Relaxed structures from a DFT study of gaseous ZrCl(NH2)2; name: diamidochlorozirconium

They can include metastable forms and fragments. An ion may have rearranged or come apart. Learned potentials proposed many of the starting structures.

The neutral form of ZrCl(NH2)2 (1 Cl, 4 H, 2 N and 1 Zr atoms, doublet), relaxed in ωB97X-D3(BJ):
8
pbc="F F F"
Zr -0.154 -0.637 0.12
Cl -0.685 -2.907 0.561
N 1.065 -0.101 -1.41
H 1.531 -0.722 -2.06
H 1.312 0.85 -1.654
N -0.882 0.873 1.262
H -1.476 0.785 2.077
H -0.71 1.859 1.105

The cation of ZrCl(NH2)2 (1 Cl, 4 H, 2 N and 1 Zr atoms, charge +1, singlet), relaxed in ωB97X-D3(BJ):
8
pbc="F F F"
Zr -0.482 -0.582 -0.131
Cl -0.51 -2.738 0.654
N 0.958 -0.108 -1.382
H 1.542 -0.771 -1.885
H 1.305 0.829 -1.572
N -0.881 0.843 1.163
H -1.32 0.707 2.071
H -0.612 1.82 1.083

The anion of ZrCl(NH2)2 (1 Cl, 4 H, 2 N and 1 Zr atoms, charge -1, singlet), relaxed in ωB97X-D3(BJ):
8
pbc="F F F"
Zr -0.267 -0.64 0.064
Cl -1.075 -2.93 0.225
N 1.17 -0.122 -1.327
H 1.572 -0.727 -2.031
H 1.585 0.796 -1.414
N -0.85 0.94 1.257
H -0.49 1.152 2.178
H -1.645 1.531 1.046
